Relaxed surfaces of Co2Ni4Zn3 (P2/m)

Miller indices refer to the conventional cell with roughly a = 4.2 Å, b = 7.9 Å, c = 6.2 Å, beta = 96.6°. A slab's termination, or an adsorbate's site, needn't be the most stable one. Unless it was free, the lattice is the bulk crystal's, which may come from another functional.

A (001) slab (8 Co, 16 Ni and 12 Zn atoms), relaxed in RPBE:
36
Lattice="4.3242 0 0 0 7.9304 0 0 0 24.5742" pbc="T T F"
Zn 3.303 0 6.895
Zn 3.307 2.634 6.877
Zn 3.307 5.297 6.877
Ni 1.152 3.965 7.146
Ni 1.132 1.324 7.174
Ni 1.132 6.606 7.174
Co 0.545 0 9.146
Ni 2.759 1.315 9.1
Co 0.54 2.671 9.143
Co 2.762 3.965 9.08
Co 0.54 5.26 9.143
Ni 2.759 6.615 9.1
Zn 2.17 0 11.197
Ni 0.014 1.323 11.219
Zn 2.167 2.64 11.196
Ni 0.006 3.965 11.231
Zn 2.167 5.29 11.196
Ni 0.014 6.608 11.219
Ni 1.7 3.965 13.343
Zn 3.861 0 13.377
Ni 1.693 1.323 13.355
Zn 3.864 2.64 13.378
Zn 3.864 5.29 13.378
Ni 1.693 6.608 13.355
Co 1.162 0 15.428
Co 1.167 2.671 15.431
Co 1.167 5.26 15.431
Ni 3.272 1.315 15.475
Co 3.269 3.965 15.494
Ni 3.272 6.615 15.475
Ni 0.576 1.324 17.4
Ni 0.555 3.965 17.429
Ni 0.576 6.606 17.4
Zn 2.729 0 17.68
Zn 2.725 2.634 17.697
Zn 2.725 5.297 17.697

A (001) slab with H added as an adsorbate (16 Co, 1 H, 32 Ni and 24 Zn atoms, net moment 0.3 μB), relaxed in RPBE with the first 48 atoms held:
73
Lattice="-8.6485 0 0 -4.3242 -7.9304 0 0 0 24.5742" pbc="T T F"
Zn -9.666 -5.297 5.627
Zn -5.341 -5.297 5.627
Zn -9.666 -2.634 5.627
Zn -5.341 -2.634 5.627
Zn -5.345 0 5.645
Zn -1.021 0 5.645
Ni -11.841 -6.606 5.924
Ni -7.517 -6.606 5.924
Ni -7.497 -3.965 5.896
Ni -3.172 -3.965 5.896
Ni -7.517 -1.324 5.924
Ni -3.193 -1.324 5.924
Ni -10.214 -6.615 7.85
Ni -5.89 -6.615 7.85
Co -10.21 -3.965 7.83
Co -5.886 -3.965 7.83
Ni -5.89 -1.315 7.85
Ni -1.565 -1.315 7.85
Co -8.109 -5.26 7.893
Co -3.784 -5.26 7.893
Co -8.109 -2.671 7.893
Co -3.784 -2.671 7.893
Co -8.104 0 7.896
Co -3.779 0 7.896
Zn -10.806 -5.29 9.946
Zn -6.481 -5.29 9.946
Zn -6.481 -2.64 9.946
Zn -2.157 -2.64 9.946
Zn -6.478 0 9.947
Zn -2.154 0 9.947
Ni -8.635 -6.608 9.969
Ni -4.31 -6.608 9.969
Ni -8.642 -3.965 9.981
Ni -4.318 -3.965 9.981
Ni -8.635 -1.323 9.969
Ni -4.31 -1.323 9.969
Ni -11.28 -6.608 12.105
Ni -6.956 -6.608 12.105
Zn -9.109 -5.29 12.128
Zn -4.785 -5.29 12.128
Ni -6.948 -3.965 12.093
Ni -2.624 -3.965 12.093
Zn -9.109 -2.64 12.128
Zn -4.785 -2.64 12.128
Ni -6.956 -1.323 12.105
Ni -2.631 -1.323 12.105
Zn -4.788 0 12.127
Zn -0.464 0 12.127
Co -11.793 -7.927 14.173
Ni -9.682 -6.612 14.223
Ni -5.359 -6.616 14.221
Co -7.464 -5.26 14.176
Co -3.151 -5.25 14.19
Co -5.353 -3.97 14.243
Co -7.466 -2.669 14.183
Co -3.144 -2.665 14.155
Ni -5.351 -1.313 14.233
Ni -1.037 -1.315 14.232
Co -3.152 -0.013 14.186
Co -9.692 -3.961 14.251
Ni -8.026 -6.607 16.147
Ni -3.703 -6.605 16.148
Ni -8.044 -3.974 16.181
Ni -3.707 -3.932 16.225
Ni -3.698 -1.352 16.198
Ni -8.026 -1.313 16.154
Zn -5.877 -7.917 16.419
Zn -10.204 -5.307 16.438
Zn -5.868 -5.291 16.44
Zn -5.896 -2.635 16.432
Zn -5.868 -0.001 16.429
Zn -1.511 -2.632 16.454
H -3.454 -2.631 17.24

A (001) slab with CH3 added as an adsorbate (1 C, 16 Co, 3 H, 32 Ni and 24 Zn atoms, net moment 0.4 μB), relaxed in RPBE with the first 48 atoms held:
76
Lattice="-8.6485 0 0 -4.3242 -7.9304 0 0 0 24.5742" pbc="T T F"
Zn -9.666 -5.297 5.627
Zn -5.341 -5.297 5.627
Zn -9.666 -2.634 5.627
Zn -5.341 -2.634 5.627
Zn -5.345 0 5.645
Zn -1.021 0 5.645
Ni -11.841 -6.606 5.924
Ni -7.517 -6.606 5.924
Ni -7.497 -3.965 5.896
Ni -3.172 -3.965 5.896
Ni -7.517 -1.324 5.924
Ni -3.193 -1.324 5.924
Ni -10.214 -6.615 7.85
Ni -5.89 -6.615 7.85
Co -10.21 -3.965 7.83
Co -5.886 -3.965 7.83
Ni -5.89 -1.315 7.85
Ni -1.565 -1.315 7.85
Co -8.109 -5.26 7.893
Co -3.784 -5.26 7.893
Co -8.109 -2.671 7.893
Co -3.784 -2.671 7.893
Co -8.104 0 7.896
Co -3.779 0 7.896
Zn -10.806 -5.29 9.946
Zn -6.481 -5.29 9.946
Zn -6.481 -2.64 9.946
Zn -2.157 -2.64 9.946
Zn -6.478 0 9.947
Zn -2.154 0 9.947
Ni -8.635 -6.608 9.969
Ni -4.31 -6.608 9.969
Ni -8.642 -3.965 9.981
Ni -4.318 -3.965 9.981
Ni -8.635 -1.323 9.969
Ni -4.31 -1.323 9.969
Ni -11.28 -6.608 12.105
Ni -6.956 -6.608 12.105
Zn -9.109 -5.29 12.128
Zn -4.785 -5.29 12.128
Ni -6.948 -3.965 12.093
Ni -2.624 -3.965 12.093
Zn -9.109 -2.64 12.128
Zn -4.785 -2.64 12.128
Ni -6.956 -1.323 12.105
Ni -2.631 -1.323 12.105
Zn -4.788 0 12.127
Zn -0.464 0 12.127
Co -11.816 -7.898 14.203
Ni -9.688 -6.618 14.213
Ni -5.348 -6.623 14.237
Co -7.479 -5.258 14.166
Co -3.165 -5.268 14.19
Co -9.695 -3.965 14.231
Co -5.343 -3.953 14.246
Co -7.47 -2.664 14.169
Co -3.168 -2.698 14.209
Ni -5.365 -1.314 14.212
Ni -1.037 -1.318 14.214
Co -3.151 -0.014 14.165
Ni -8.04 -6.635 16.139
Ni -8.038 -1.329 16.148
Ni -8.059 -3.94 16.168
Ni -3.716 -1.321 16.151
Ni -3.706 -6.55 16.279
Ni -3.717 -4.025 16.3
Zn -10.155 -5.3 16.375
Zn -5.953 -5.297 16.352
Zn -5.882 -2.635 16.419
Zn -1.566 -2.618 16.404
Zn -5.887 -0.021 16.387
Zn -1.556 -0.003 16.408
C -3.305 -5.307 18.032
H -3.897 -6.163 18.412
H -3.842 -4.388 18.361
H -10.999 -5.318 18.58

A (001) slab with CH3 added as an adsorbate (1 C, 16 Co, 3 H, 32 Ni and 24 Zn atoms, net moment 0.4 μB), relaxed in RPBE with the first 48 atoms held:
76
Lattice="-8.6485 0 0 -4.3242 -7.9304 0 0 0 24.5742" pbc="T T F"
Zn -9.666 -5.297 5.627
Zn -5.341 -5.297 5.627
Zn -9.666 -2.634 5.627
Zn -5.341 -2.634 5.627
Zn -5.345 0 5.645
Zn -1.021 0 5.645
Ni -11.841 -6.606 5.924
Ni -7.517 -6.606 5.924
Ni -7.497 -3.965 5.896
Ni -3.172 -3.965 5.896
Ni -7.517 -1.324 5.924
Ni -3.193 -1.324 5.924
Ni -10.214 -6.615 7.85
Ni -5.89 -6.615 7.85
Co -10.21 -3.965 7.83
Co -5.886 -3.965 7.83
Ni -5.89 -1.315 7.85
Ni -1.565 -1.315 7.85
Co -8.109 -5.26 7.893
Co -3.784 -5.26 7.893
Co -8.109 -2.671 7.893
Co -3.784 -2.671 7.893
Co -8.104 0 7.896
Co -3.779 0 7.896
Zn -10.806 -5.29 9.946
Zn -6.481 -5.29 9.946
Zn -6.481 -2.64 9.946
Zn -2.157 -2.64 9.946
Zn -6.478 0 9.947
Zn -2.154 0 9.947
Ni -8.635 -6.608 9.969
Ni -4.31 -6.608 9.969
Ni -8.642 -3.965 9.981
Ni -4.318 -3.965 9.981
Ni -8.635 -1.323 9.969
Ni -4.31 -1.323 9.969
Ni -11.28 -6.608 12.105
Ni -6.956 -6.608 12.105
Zn -9.109 -5.29 12.128
Zn -4.785 -5.29 12.128
Ni -6.948 -3.965 12.093
Ni -2.624 -3.965 12.093
Zn -9.109 -2.64 12.128
Zn -4.785 -2.64 12.128
Ni -6.956 -1.323 12.105
Ni -2.631 -1.323 12.105
Zn -4.788 0 12.127
Zn -0.464 0 12.127
Co -7.479 -7.911 14.166
Ni -9.695 -6.622 14.213
Ni -5.366 -6.607 14.214
Co -3.151 -5.269 14.17
Co -7.498 -5.224 14.221
Co -9.677 -3.974 14.248
Co -5.375 -3.975 14.214
Co -7.494 -2.661 14.199
Co -3.155 -2.676 14.178
Ni -5.366 -1.307 14.197
Ni -1.039 -1.309 14.234
Co -7.499 -0.044 14.216
Ni -3.707 -1.291 16.136
Ni -8.053 -6.608 16.153
Ni -3.728 -6.601 16.151
Ni -3.726 -3.994 16.17
Ni -8.069 -3.893 16.312
Zn -5.817 -2.629 16.335
Ni -8.05 -1.373 16.283
Zn -5.893 -7.906 16.399
Zn -10.217 -5.317 16.408
Zn -5.904 -5.286 16.414
Zn -1.619 -2.633 16.391
Zn -5.896 -0.002 16.402
C -8.401 -2.66 18.059
H -7.88 -1.735 18.385
H -7.81 -3.504 18.465
H -9.373 -2.673 18.575
